Relaxed structures from a DFT study of P on B's site in Al7BN8 (Cm)

They can include metastable forms and reference structures, such as a clean host or a free molecule. Learned potentials proposed many of the starting structures, and made any amorphous part.

A periodic cell (Al105B14N120P, charge -3, atomic moments summing to 0.5 μB), relaxed in r2SCAN:
240
Lattice="9.7746 -9.1373 5.2844 -9.7746 -9.1373 -5.2844 4.8652 -9.1373 -10.5552" pbc="T T T"
N -1.403 -15.807 -13.655
N -1.618 -20.353 -13.425
Al -4.916 -16.669 -13.19
Al 0.014 -22.822 -13.122
Al -0.055 -13.772 -13.136
P -2.716 -17.906 -12.619
N 0.867 -21.339 -12.264
N 0.523 -18.247 -12.265
N -4.26 -15.199 -12.286
Al -2.396 -15.138 -12.281
N 0.911 -15.185 -12.246
N 3.01 -21.327 -10.67
N 3.026 -15.204 -10.654
N 3.103 -24.348 -10.553
Al -4.901 -15.217 -10.566
Al -0.034 -12.182 -10.569
N -1.929 -12.141 -10.635
Al 0.115 -21.314 -10.534
N 3.117 -18.266 -10.543
N -1.752 -15.21 -10.531
Al 0.132 -15.22 -10.533
N 3.117 -12.177 -10.549
Al -0.027 -18.266 -10.444
N 5.42 -25.881 -9.676
N -1.677 -18.292 -9.73
N 0.59 -10.68 -9.65
Al 2.463 -10.692 -9.667
Al 2.478 -22.864 -9.649
N 5.493 -22.826 -9.63
N 0.67 -19.817 -9.631
Al 2.511 -19.773 -9.649
N 5.481 -19.809 -9.629
Al 2.513 -16.76 -9.645
N -4.296 -16.709 -9.635
Al -2.402 -16.674 -9.556
N 0.671 -16.722 -9.625
N 5.49 -16.725 -9.628
N -4.283 -13.718 -9.639
Al -2.396 -13.711 -9.64
N 0.607 -13.661 -9.632
Al 2.485 -13.664 -9.647
N 5.501 -13.707 -9.625
N 5.468 -10.633 -9.646
Al 4.946 -22.817 -7.858
Al 0.023 -19.807 -7.885
Al 9.815 -19.821 -7.855
Al 0.022 -16.729 -7.883
Al 9.823 -16.738 -7.857
Al -4.823 -13.678 -7.857
Al 0.051 -13.709 -7.861
Al 4.943 -13.707 -7.852
Al -4.83 -10.657 -7.855
Al 4.873 -10.727 -7.891
Al 0.07 -10.64 -7.866
N 3.02 -22.945 -7.809
N 7.905 -19.858 -7.795
Al 4.933 -19.761 -7.848
N 3.026 -19.653 -7.798
N 3.033 -16.875 -7.798
Al 4.94 -16.761 -7.849
N 7.91 -16.654 -7.794
N -1.858 -13.78 -7.794
N 3.025 -13.583 -7.807
N -6.745 -10.768 -7.832
N 2.978 -10.816 -7.816
N -1.844 -10.517 -7.796
N 2.967 -7.441 -7.816
N 7.83 -22.52 -7.709
N -1.89 -16.482 -7.695
N 7.879 -13.973 -7.746
N 0.64 -21.314 -6.993
Al 2.479 -21.304 -6.988
N 5.651 -21.272 -6.998
B 7.311 -21.267 -7.001
N 10.393 -21.347 -7.006
N 0.787 -18.269 -7.035
B 2.435 -18.271 -7.014
N 5.525 -18.26 -6.978
Al 7.364 -18.261 -6.966
N 10.569 -18.276 -7.016
B 7.335 -15.256 -7.011
N -4.097 -15.202 -6.995
B -2.439 -15.213 -6.961
N 0.64 -15.221 -6.995
Al 2.478 -15.229 -6.992
N 5.674 -15.244 -7.004
N 10.408 -15.22 -6.998
Al 7.374 -12.306 -6.974
B -7.318 -12.183 -7.013
N -4.24 -12.167 -6.99
Al -2.399 -12.156 -6.975
N 0.803 -12.178 -7.019
B 2.427 -12.172 -7.014
N 5.524 -12.192 -6.987
N -4.051 -9.134 -7.032
B -2.415 -9.133 -7.005
N 0.679 -9.131 -7.01
Al 2.526 -9.129 -6.983
N 5.311 -9.141 -7.028
N -6.817 -12.184 -5.514
N 2.958 -18.27 -5.416
N 12.725 -18.271 -5.4
N 7.854 -15.248 -5.369
N 2.969 -12.173 -5.41
N -1.84 -9.142 -5.425
N 2.971 -6.088 -5.406
N 3.118 -21.309 -5.261
Al 0.099 -18.272 -5.281
Al 4.859 -18.265 -5.267
Al 9.876 -18.27 -5.258
N -1.928 -15.191 -5.348
Al -0.029 -15.217 -5.281
N 3.119 -15.226 -5.269
Al 9.749 -15.223 -5.277
N -1.745 -12.179 -5.255
Al 0.122 -12.18 -5.264
Al 4.87 -12.186 -5.268
Al -4.922 -12.14 -5.263
N -6.605 -9.124 -5.276
Al -4.725 -9.134 -5.267
Al 0.035 -9.135 -5.289
Al 0.13 -6.078 -5.259
Al 4.996 -21.302 -5.246
N 8.002 -18.263 -5.24
Al 4.998 -15.231 -5.248
N 8.001 -12.194 -5.23
N 3.083 -9.135 -5.221
Al 4.958 -9.135 -5.203
N 0.592 -19.814 -4.371
Al 2.475 -19.818 -4.374
Al -2.402 -16.78 -4.383
N 0.589 -16.727 -4.379
Al 2.472 -16.72 -4.386
N 10.366 -16.723 -4.363
Al 12.243 -16.703 -4.384
N 0.611 -13.723 -4.375
Al 2.487 -13.728 -4.386
N -4.187 -10.665 -4.399
Al -2.346 -10.669 -4.379
Al -7.269 -10.633 -4.387
N -4.14 -7.627 -4.415
Al -2.316 -7.602 -4.385
N 0.61 -7.628 -4.353
N 0.622 -4.537 -4.364
Al 2.495 -4.533 -4.378
N 5.482 -19.756 -4.347
Al 7.364 -19.748 -4.342
N 5.487 -16.773 -4.346
Al 7.366 -16.78 -4.342
N -4.307 -13.654 -4.346
N 5.489 -13.686 -4.344
Al 7.372 -13.697 -4.338
N 10.371 -13.733 -4.35
Al -2.419 -13.643 -4.349
N 5.477 -10.696 -4.34
N 0.606 -10.638 -4.349
Al 2.482 -10.638 -4.345
Al -7.297 -7.636 -4.324
Al 2.487 -7.628 -4.35
Al 7.367 -10.755 -4.216
Al 0.058 -16.763 -2.596
Al 9.844 -16.756 -2.577
Al 4.939 -16.737 -2.564
N 3.025 -16.645 -2.574
N 3.029 -13.801 -2.569
Al 0.067 -13.68 -2.601
Al 4.941 -13.734 -2.554
Al 9.821 -13.69 -2.571
Al -4.769 -10.71 -2.623
Al 0.064 -10.659 -2.568
Al 4.951 -10.663 -2.555
Al 0.074 -7.604 -2.569
Al 4.958 -7.608 -2.566
Al -4.699 -7.5 -2.648
Al 0.083 -4.577 -2.589
N 3.041 -4.456 -2.552
N -1.861 -16.88 -2.535
N 7.929 -16.88 -2.507
N -1.84 -13.57 -2.525
N 7.912 -13.631 -2.499
N -1.847 -10.76 -2.514
N 3.036 -10.535 -2.502
N 3.042 -7.732 -2.509
N -1.827 -7.508 -2.516
N -1.818 -4.689 -2.513
N 7.888 -10.93 -2.386
N 0.777 -15.218 -1.788
Al 7.409 -9.133 -1.78
N 0.808 -3.041 -1.759
N 0.654 -18.271 -1.724
Al 2.505 -18.26 -1.705
Al -2.39 -15.219 -1.722
B 2.436 -15.212 -1.743
N 5.514 -15.24 -1.672
Al 7.356 -15.248 -1.67
N 10.579 -15.217 -1.733
B 12.198 -15.222 -1.734
B -2.42 -12.202 -1.695
N 0.661 -12.176 -1.721
Al 2.504 -12.196 -1.69
N 5.675 -12.204 -1.703
B 7.333 -12.197 -1.654
Al -2.446 -9.125 -1.7
N 0.834 -9.133 -1.731
B 2.46 -9.141 -1.708
N 5.554 -9.133 -1.73
N 0.674 -6.087 -1.717
Al 2.512 -6.079 -1.699
B -2.4 -6.039 -1.68
Al -2.405 -3.053 -1.719
N 2.91 -15.227 -0.283
N 7.851 -12.217 -0.055
N 2.988 -9.138 -0.123
Al 0.128 -15.205 -0.018
N 8.043 -15.219 0.036
Al 0.034 -12.188 0.008
N 3.115 -12.209 0.048
Al 4.99 -12.208 0.047
Al 9.748 -12.186 0.008
Al 0.128 -9.13 0.017
Al 4.893 -9.138 -0.008
N 7.998 -9.135 -0.002
Al 0.04 -6.074 0.009
N 3.123 -6.076 0.038
Al 4.998 -6.069 0.039
Al 0.137 -3.039 0.002
Al 4.791 -15.285 0.084
Al 7.348 -13.764 0.949
N 5.472 -13.75 0.941
Al 2.501 -10.699 0.923
N 5.488 -10.637 0.919
Al 7.37 -10.629 0.904
Al 2.507 -7.583 0.919
N 5.49 -7.633 0.917
Al 2.523 -4.551 0.936
Al 2.532 -13.761 0.964
Al 9.835 -10.643 2.696
N 7.914 -10.528 2.755
B 7.331 -9.139 3.553
Al 9.765 -9.127 5.279

A periodic cell (Al105B14N120P, charge -1, atomic moments summing to 0.5 μB), relaxed in r2SCAN:
240
Lattice="9.7746 -9.1373 5.2844 -9.7746 -9.1373 -5.2844 4.8652 -9.1373 -10.5552" pbc="T T T"
N -1.479 -15.857 -13.616
N -1.866 -19.912 -13.19
Al -4.873 -16.711 -13.175
Al 0.05 -22.857 -13.133
Al -0.02 -13.731 -13.145
P -2.541 -18.336 -12.698
N 0.798 -21.318 -12.286
N 0.533 -18.212 -12.29
N -4.22 -15.24 -12.287
N 0.896 -15.175 -12.261
Al -2.374 -15.03 -12.295
N 2.977 -21.323 -10.68
N 2.999 -15.214 -10.662
Al -4.893 -15.228 -10.57
Al -0.038 -12.176 -10.572
N -1.933 -12.14 -10.649
N 3.125 -24.363 -10.537
Al 0.108 -21.316 -10.525
Al -0.04 -18.257 -10.493
N 3.101 -18.267 -10.546
N -1.767 -15.215 -10.55
Al 0.12 -15.223 -10.545
N 3.106 -12.184 -10.547
N -1.835 -18.287 -10.186
Al 2.468 -13.672 -9.651
Al 2.45 -10.694 -9.672
N 5.461 -10.65 -9.654
N 5.486 -25.906 -9.644
Al 2.486 -22.872 -9.644
N 5.503 -22.828 -9.63
N 0.628 -19.787 -9.634
Al 2.489 -19.767 -9.649
N 5.471 -19.817 -9.635
Al 2.489 -16.768 -9.646
N -4.296 -16.719 -9.641
Al -2.403 -16.683 -9.574
N 0.628 -16.742 -9.625
N 5.48 -16.729 -9.634
N -4.285 -13.725 -9.649
Al -2.4 -13.714 -9.646
N 0.588 -13.668 -9.639
N 5.486 -13.724 -9.635
N 0.583 -10.678 -9.649
Al 4.959 -22.838 -7.857
Al 0.057 -19.819 -7.862
Al 4.932 -19.765 -7.854
Al 9.812 -19.807 -7.855
Al 4.933 -16.761 -7.857
Al 0.047 -16.728 -7.862
Al 9.824 -16.742 -7.852
Al -4.819 -13.691 -7.869
Al 0.048 -13.714 -7.863
Al 4.926 -13.716 -7.863
Al 4.84 -10.766 -7.905
Al -4.828 -10.661 -7.864
Al 0.059 -10.645 -7.868
N 3.036 -22.966 -7.797
N 7.901 -19.839 -7.799
N 3.02 -19.662 -7.801
N 3.022 -16.874 -7.802
N 7.905 -16.614 -7.797
N 7.906 -13.875 -7.795
N -1.864 -13.815 -7.797
N 3.011 -13.583 -7.81
N -6.744 -10.782 -7.811
N 2.97 -10.811 -7.822
N -1.855 -10.524 -7.802
N 3.014 -7.484 -7.805
N 7.859 -22.482 -7.732
N -1.872 -16.562 -7.732
N 0.654 -21.326 -6.987
Al 2.495 -21.316 -6.981
N 5.66 -21.28 -7.006
N 10.398 -21.329 -7.005
B 7.319 -21.245 -7.009
N 0.794 -18.272 -7.023
B 2.432 -18.275 -7.007
N 5.522 -18.258 -6.986
N 10.575 -18.273 -7.01
Al 7.362 -18.241 -6.972
N -4.084 -15.22 -7.014
B -2.44 -15.23 -6.979
N 0.638 -15.22 -6.992
Al 2.474 -15.23 -6.992
N 5.688 -15.233 -7.016
B 7.33 -15.243 -7.008
N 10.416 -15.23 -6.988
B -7.322 -12.188 -7.019
N -4.237 -12.176 -7.006
Al -2.396 -12.171 -6.988
N 0.791 -12.183 -7.016
B 2.412 -12.187 -7.006
N 5.508 -12.207 -6.991
N 5.508 -9.227 -7.044
N -4.062 -9.139 -7.031
B -2.429 -9.137 -7.007
N 0.658 -9.137 -7.001
Al 2.495 -9.142 -6.985
Al 7.344 -12.292 -6.948
N 2.961 -18.274 -5.413
N 12.732 -18.271 -5.393
N -1.928 -15.213 -5.375
N 7.853 -15.228 -5.394
N -6.795 -12.195 -5.445
N 2.956 -12.179 -5.416
N -1.877 -9.151 -5.417
N 2.98 -6.091 -5.405
N 3.127 -21.312 -5.253
Al 5.003 -21.303 -5.254
Al 0.108 -18.277 -5.264
Al 4.861 -18.264 -5.273
Al 9.873 -18.266 -5.257
Al -0.029 -15.225 -5.279
N 3.119 -15.224 -5.272
Al 4.996 -15.229 -5.256
Al 9.752 -15.226 -5.271
Al -4.896 -12.179 -5.292
N -1.768 -12.177 -5.258
Al 0.107 -12.18 -5.259
Al 4.855 -12.197 -5.266
N -6.618 -9.119 -5.275
Al -4.735 -9.13 -5.271
Al 0.007 -9.141 -5.283
N 3.123 -9.143 -5.252
Al 0.135 -6.084 -5.257
N 8.001 -18.254 -5.247
N 7.999 -12.191 -5.235
Al 5.003 -9.159 -5.21
Al -7.3 -10.642 -4.465
N 0.6 -19.821 -4.36
Al 2.481 -19.823 -4.37
N 5.481 -19.757 -4.352
Al 7.363 -19.743 -4.354
Al -2.403 -16.784 -4.368
N 5.488 -16.77 -4.356
Al 7.367 -16.772 -4.352
N 0.595 -16.728 -4.374
Al 2.477 -16.72 -4.389
N 10.37 -16.724 -4.353
Al 12.247 -16.714 -4.37
N -4.294 -13.674 -4.36
Al -2.409 -13.661 -4.362
N 0.592 -13.726 -4.37
Al 2.473 -13.731 -4.387
N 5.488 -13.689 -4.352
N -4.272 -10.687 -4.37
Al -2.391 -10.681 -4.374
N 0.601 -10.637 -4.352
Al 2.482 -10.632 -4.357
Al -7.25 -7.563 -4.41
N -4.166 -7.616 -4.424
Al -2.336 -7.593 -4.393
N 0.613 -7.639 -4.359
Al 2.494 -7.645 -4.367
N 0.628 -4.542 -4.361
Al 2.5 -4.534 -4.374
Al 7.368 -13.688 -4.34
N 10.376 -13.733 -4.35
N 5.475 -10.715 -4.335
Al 7.367 -10.732 -4.252
Al -4.734 -7.468 -2.664
Al 0.063 -16.76 -2.593
Al 9.839 -16.758 -2.571
Al 4.947 -16.733 -2.576
N 3.031 -16.635 -2.572
N 3.025 -13.799 -2.573
Al 0.056 -13.684 -2.592
Al 4.942 -13.724 -2.567
Al 9.834 -13.697 -2.569
Al -4.784 -10.656 -2.592
Al 0.052 -10.663 -2.573
Al 4.941 -10.662 -2.556
Al 0.07 -7.604 -2.577
Al 4.949 -7.623 -2.574
Al 0.079 -4.58 -2.591
N -1.855 -16.878 -2.527
N 7.923 -16.871 -2.511
N -1.862 -13.567 -2.523
N 7.921 -13.599 -2.505
N -1.876 -10.766 -2.518
N 3.027 -10.533 -2.512
N 3.035 -7.737 -2.522
N -1.839 -7.493 -2.526
N -1.821 -4.682 -2.522
N 3.039 -4.447 -2.532
N 7.912 -10.853 -2.431
N 0.79 -15.22 -1.776
B 2.45 -15.2 -1.758
N 0.821 -3.047 -1.75
N 0.657 -18.269 -1.718
Al 2.503 -18.253 -1.721
Al -2.38 -15.225 -1.707
N 5.529 -15.23 -1.696
Al 7.367 -15.231 -1.681
N 10.596 -15.226 -1.729
B 12.217 -15.222 -1.715
B -2.433 -12.183 -1.711
N 0.647 -12.178 -1.72
Al 2.491 -12.19 -1.697
N 5.695 -12.194 -1.717
B 7.34 -12.186 -1.677
Al -2.441 -9.109 -1.707
N 0.82 -9.135 -1.736
B 2.449 -9.142 -1.715
N 5.54 -9.139 -1.719
Al 7.383 -9.139 -1.708
N 0.665 -6.089 -1.718
Al 2.503 -6.091 -1.708
B -2.409 -6.048 -1.696
Al -2.404 -3.051 -1.719
N 2.944 -15.205 -0.298
N 7.861 -12.202 -0.082
N 2.979 -9.139 -0.125
Al 4.83 -15.259 0.044
Al 0.148 -15.218 0.001
N 8.046 -15.219 0.028
Al 0.015 -12.193 0.007
N 3.123 -12.198 0.034
Al 4.999 -12.197 0.034
Al 9.758 -12.189 0.012
Al 0.118 -9.136 0.015
Al 4.879 -9.143 0
N 8.006 -9.141 0.03
Al 0.013 -6.089 0.002
N 3.13 -6.093 0.022
Al 5.006 -6.091 0.023
Al 0.114 -3.059 -0.003
Al 7.362 -13.754 0.932
Al 2.54 -13.735 0.947
N 5.482 -13.739 0.928
Al 2.491 -10.696 0.917
N 5.492 -10.638 0.922
Al 7.371 -10.636 0.92
Al 2.495 -7.588 0.911
N 5.488 -7.641 0.922
Al 2.499 -4.599 0.908
Al 9.839 -10.644 2.702
N 7.922 -10.531 2.764
B 7.338 -9.136 3.558
Al 9.767 -9.128 5.282

A periodic cell (Al105B14N120P, charge +1, atomic moments summing to 0.4 μB), relaxed in r2SCAN:
240
Lattice="9.7746 -9.1373 5.2844 -9.7746 -9.1373 -5.2844 4.8652 -9.1373 -10.5552" pbc="T T T"
Al -4.884 -16.693 -13.159
Al 0.022 -22.867 -13.144
N -1.851 -16.835 -13.055
Al 0.064 -13.689 -13.137
N -1.849 -19.574 -13.024
N 0.819 -21.348 -12.277
N 0.63 -18.295 -12.271
N -4.24 -15.236 -12.266
N 0.803 -15.225 -12.281
P -2.407 -18.226 -12.248
Al -2.409 -15.146 -12.232
N 2.968 -21.34 -10.669
N 2.969 -15.23 -10.675
N -1.912 -12.193 -10.675
N -1.894 -18.243 -10.634
Al -0.012 -12.186 -10.55
N 3.121 -24.385 -10.53
Al 0.12 -21.345 -10.533
Al 4.866 -21.336 -10.547
Al 0.066 -18.281 -10.526
N 3.11 -18.287 -10.53
Al -4.915 -15.229 -10.546
N -1.757 -15.23 -10.524
Al 0.129 -15.222 -10.52
Al 4.879 -15.232 -10.547
N 3.132 -12.185 -10.53
Al 4.871 -9.159 -10.55
N 5.494 -25.929 -9.617
Al 2.477 -22.895 -9.643
N 5.486 -22.838 -9.626
N 0.599 -19.792 -9.629
Al 2.493 -19.786 -9.638
N 5.48 -19.838 -9.629
N 0.609 -16.774 -9.626
Al 2.502 -16.784 -9.635
N -4.278 -16.732 -9.629
Al -2.409 -16.663 -9.571
N 5.476 -16.737 -9.628
N -4.277 -13.743 -9.635
Al -2.398 -13.727 -9.627
N 0.609 -13.68 -9.624
Al 2.496 -13.673 -9.634
N 5.495 -13.735 -9.629
N 0.603 -10.693 -9.627
Al 2.478 -10.699 -9.647
N 5.509 -10.649 -9.62
Al 4.937 -22.853 -7.852
Al 9.824 -16.754 -7.85
Al -4.829 -13.702 -7.856
Al 4.962 -13.721 -7.852
Al -4.825 -10.689 -7.86
Al 0.058 -10.663 -7.852
Al 4.917 -10.728 -7.878
N 3.024 -22.986 -7.797
N 7.92 -22.715 -7.798
N 7.91 -19.946 -7.787
Al 0.069 -19.819 -7.845
Al 4.943 -19.799 -7.85
Al 9.831 -19.815 -7.848
N 3.025 -19.687 -7.798
N 3.029 -16.887 -7.793
Al 4.948 -16.784 -7.846
Al 0.079 -16.746 -7.84
N 7.91 -16.682 -7.789
N -1.842 -16.632 -7.779
N -1.85 -13.838 -7.791
Al 0.07 -13.723 -7.846
N 3.038 -13.586 -7.785
N -6.739 -10.79 -7.836
N 3.029 -10.784 -7.794
N -1.857 -10.55 -7.793
N 3.015 -7.506 -7.801
N 7.894 -13.986 -7.741
Al 7.411 -12.267 -7.069
N 0.648 -21.336 -6.994
Al 2.488 -21.333 -6.982
N 5.698 -21.334 -7.006
B 7.331 -21.312 -6.992
N 10.423 -21.325 -6.981
N 0.815 -18.285 -7.013
B 2.448 -18.282 -6.993
N 5.53 -18.297 -6.983
Al 7.37 -18.302 -6.97
N 10.585 -18.284 -7.004
N 5.686 -15.261 -6.998
B 7.332 -15.285 -6.985
N -4.069 -15.236 -7.012
B -2.438 -15.226 -6.975
N 0.659 -15.234 -6.985
Al 2.501 -15.239 -6.967
N 10.415 -15.24 -6.988
B -7.32 -12.202 -7.047
N -4.237 -12.195 -6.989
Al -2.4 -12.193 -6.971
N 0.82 -12.191 -7.004
B 2.445 -12.202 -6.982
N 5.558 -12.188 -6.998
N -4.075 -9.151 -7.014
B -2.443 -9.15 -6.999
N 0.643 -9.149 -6.989
Al 2.473 -9.148 -6.978
N 5.679 -9.114 -6.987
N -6.8 -12.209 -5.53
N 2.974 -18.282 -5.404
N 12.749 -18.287 -5.388
N 7.854 -15.267 -5.371
N -1.905 -15.236 -5.396
N 2.983 -12.191 -5.393
N -1.916 -9.15 -5.399
N 2.967 -6.109 -5.403
N 3.127 -21.337 -5.26
Al 0.125 -18.282 -5.252
Al 4.872 -18.291 -5.268
Al 9.884 -18.289 -5.25
Al 9.749 -15.251 -5.274
Al -0.005 -15.239 -5.268
Al -4.914 -12.204 -5.269
N -1.754 -12.196 -5.25
Al 4.884 -12.2 -5.282
N 8.015 -12.189 -5.296
Al -4.759 -9.154 -5.262
Al -0.019 -9.151 -5.274
Al 0.112 -6.103 -5.259
Al 5.003 -21.33 -5.248
N 8.011 -18.296 -5.244
N 3.131 -15.242 -5.239
Al 5.008 -15.25 -5.247
Al 0.119 -12.197 -5.248
N -6.639 -9.178 -5.234
N 3.111 -9.144 -5.25
Al 4.954 -9.139 -5.188
N 0.607 -19.834 -4.365
Al 2.488 -19.837 -4.381
Al 7.37 -19.779 -4.354
Al -2.394 -16.793 -4.364
Al 7.366 -16.809 -4.354
N 0.612 -16.737 -4.351
Al 2.493 -16.736 -4.356
Al 12.244 -16.738 -4.37
Al 2.493 -13.751 -4.358
N -4.273 -13.698 -4.359
Al -2.398 -13.685 -4.359
N 0.614 -13.741 -4.351
N 5.496 -13.689 -4.359
Al 7.378 -13.696 -4.383
Al -7.242 -10.741 -4.386
N -4.273 -10.693 -4.365
Al -2.39 -10.705 -4.369
N 5.504 -10.688 -4.359
N 0.603 -10.645 -4.354
Al 2.478 -10.646 -4.358
Al -7.279 -7.655 -4.426
N 0.593 -7.651 -4.356
N -4.284 -7.598 -4.361
Al -2.389 -7.594 -4.378
Al 2.468 -7.65 -4.353
N 0.596 -4.556 -4.365
Al 2.476 -4.551 -4.376
N 5.493 -19.789 -4.35
N 5.486 -16.796 -4.344
N 10.373 -16.744 -4.349
N 10.37 -13.752 -4.349
Al 7.373 -10.757 -4.331
Al 0.073 -16.779 -2.575
Al 4.951 -16.756 -2.572
Al 9.829 -16.778 -2.574
Al 0.073 -13.708 -2.575
Al 4.955 -13.73 -2.581
Al 9.832 -13.708 -2.573
Al -4.769 -10.707 -2.593
Al 0.069 -10.686 -2.574
Al 4.95 -10.66 -2.567
Al -4.722 -7.614 -2.58
Al 0.063 -7.612 -2.573
Al 4.942 -7.629 -2.554
Al 0.066 -4.591 -2.584
N 3.03 -4.467 -2.555
N -1.843 -16.889 -2.52
N 7.915 -16.896 -2.512
N 3.035 -16.644 -2.502
N 3.037 -13.847 -2.512
N -1.841 -13.593 -2.515
N 7.916 -13.587 -2.526
N -1.851 -10.8 -2.52
N 7.925 -10.793 -2.517
N 3.036 -10.548 -2.522
N 3.029 -7.746 -2.515
N -1.865 -7.501 -2.523
N -1.853 -4.706 -2.52
N 0.812 -3.057 -1.758
N 0.663 -18.289 -1.707
Al 2.503 -18.307 -1.698
Al -2.388 -15.241 -1.705
N 0.825 -15.244 -1.729
B 2.453 -15.245 -1.723
N 5.54 -15.24 -1.715
Al 7.379 -15.241 -1.709
N 10.583 -15.243 -1.73
B 12.206 -15.235 -1.708
B -2.422 -12.211 -1.713
N 0.658 -12.197 -1.708
Al 2.499 -12.195 -1.699
N 5.703 -12.195 -1.736
B 7.331 -12.205 -1.711
Al -2.374 -9.157 -1.704
N 0.815 -9.149 -1.734
B 2.448 -9.143 -1.71
N 5.542 -9.147 -1.712
Al 7.383 -9.147 -1.688
B -2.42 -6.087 -1.712
N 0.651 -6.1 -1.716
Al 2.493 -6.089 -1.692
Al -2.375 -3.049 -1.702
N 2.987 -15.24 -0.111
N 7.859 -12.196 -0.121
N 2.977 -9.144 -0.12
Al 0.128 -15.24 0.02
Al 4.887 -15.231 -0.001
N 8.011 -15.239 0.02
N 3.137 -12.193 0.026
Al 5.015 -12.191 0.025
Al 9.759 -12.192 0.006
Al 0.132 -9.148 0.029
Al 4.877 -9.146 0.009
N 8.023 -9.147 0.031
N 3.13 -6.085 0.034
Al 5.005 -6.102 0.033
Al 0.149 -3.062 0.012
Al 2.5 -13.679 0.913
N 5.499 -13.741 0.926
Al 7.38 -13.748 0.916
Al 2.498 -10.699 0.918
N 5.498 -10.645 0.927
Al 7.38 -10.637 0.917
N 5.5 -7.651 0.925
Al 2.497 -7.582 0.923
Al 2.529 -4.56 0.946
Al 9.846 -10.659 2.698
N 7.93 -10.542 2.759
B 7.347 -9.147 3.56

A periodic cell (Al42B5N48P, charge -3, atomic moments summing to 0.5 μB), relaxed in r2SCAN:
96
Lattice="9.7657 0 0.0055 4.8829 -9.1373 0.0027 -0.0177 0 -10.5579" pbc="T T T"
Al 4.988 -6.073 -10.544
Al 9.712 -6.131 -10.533
N 12.885 -6.106 -10.523
N 7.989 -3.055 -10.525
Al 9.858 -3.09 -10.528
Al 7.39 -7.569 -9.785
Al 2.493 -1.55 -9.765
N 5.495 -7.637 -9.663
N 10.446 -7.638 -9.692
Al 12.281 -7.618 -9.664
N 5.525 -1.537 -9.682
Al 7.374 -1.546 -9.665
N 10.361 -1.523 -9.656
Al 2.471 -4.624 -9.617
Al 7.366 -4.555 -9.61
N 10.348 -4.625 -9.613
N 5.472 -4.538 -9.623
N 8.172 -7.054 -8.256
N 3.178 -1.858 -8.121
Al 4.911 -7.587 -7.891
Al 9.853 -7.566 -7.914
Al 9.767 -1.588 -7.886
Al 4.95 -1.549 -7.898
N 12.771 -7.518 -7.804
N 3.027 -4.784 -7.774
Al 4.932 -4.57 -7.848
Al 9.785 -4.605 -7.844
N 7.885 -4.321 -7.76
N 7.861 -1.619 -7.809
Al 12.205 -9.135 -6.955
N 5.546 -6.104 -7.007
N 10.631 -6.087 -6.997
B 12.229 -6.092 -6.994
Al 7.397 -6.032 -7.024
Al 2.496 -3.094 -7.004
N 10.407 -3.069 -7.001
N 5.711 -3.049 -7.007
B 7.324 -3.037 -7.002
N 0.524 -0.025 -7.033
N 10.308 -9.128 -6.947
P 2.224 -0.088 -6.418
N 12.786 -6.1 -5.396
N 7.881 -3.049 -5.403
Al 4.895 -6.104 -5.286
N 8.027 -6.093 -5.272
Al 9.91 -6.098 -5.266
N 3.141 -3.073 -5.258
Al 5.015 -3.058 -5.265
Al 9.758 -3.068 -5.277
Al 0.064 -0.031 -5.203
N 7.964 -0.007 -5.225
Al 4.941 0 -5.101
Al 2.503 -4.561 -4.368
N 5.507 -4.611 -4.369
Al 7.385 -4.592 -4.381
N 10.388 -4.554 -4.357
Al 2.452 -1.558 -4.359
N 5.589 -1.582 -4.355
N 5.467 -7.594 -4.341
Al 7.38 -7.574 -4.305
N 10.477 -7.565 -4.345
Al 12.305 -7.623 -4.336
N 10.297 -1.594 -4.308
Al 7.419 -1.528 -4.335
N 3.42 -0.009 -4.039
Al 4.975 -7.615 -2.554
Al 9.743 -7.628 -2.632
Al 4.928 -4.551 -2.59
N 7.908 -4.607 -2.561
Al 9.816 -4.608 -2.577
Al 4.844 -1.525 -2.646
N 12.825 -7.767 -2.493
N 7.849 -7.27 -2.451
N 3.025 -4.544 -2.545
N 2.955 -1.884 -2.454
Al 9.851 -1.552 -2.531
N 7.936 -1.39 -2.486
Al 2.582 -0.013 -1.935
N 0.712 -0.01 -1.753
N 5.702 -0.012 -1.777
N 10.4 -6.126 -1.71
Al 12.24 -6.139 -1.692
N 5.66 -6.049 -1.735
B 7.334 -6.016 -1.721
B 2.446 -3.126 -1.702
N 10.548 -3.112 -1.707
N 5.513 -3.031 -1.729
Al 7.354 -3.023 -1.698
B 7.345 -0.02 -1.742
N 7.837 -5.999 -0.22
N 2.964 -3.139 -0.166
N 3.136 0 -0.082
N 7.918 -0.017 -0.137
Al 4.863 -3.043 -0.002
Al 0.048 -0.011 -0.033
Al 5.021 -0.011 -0.027
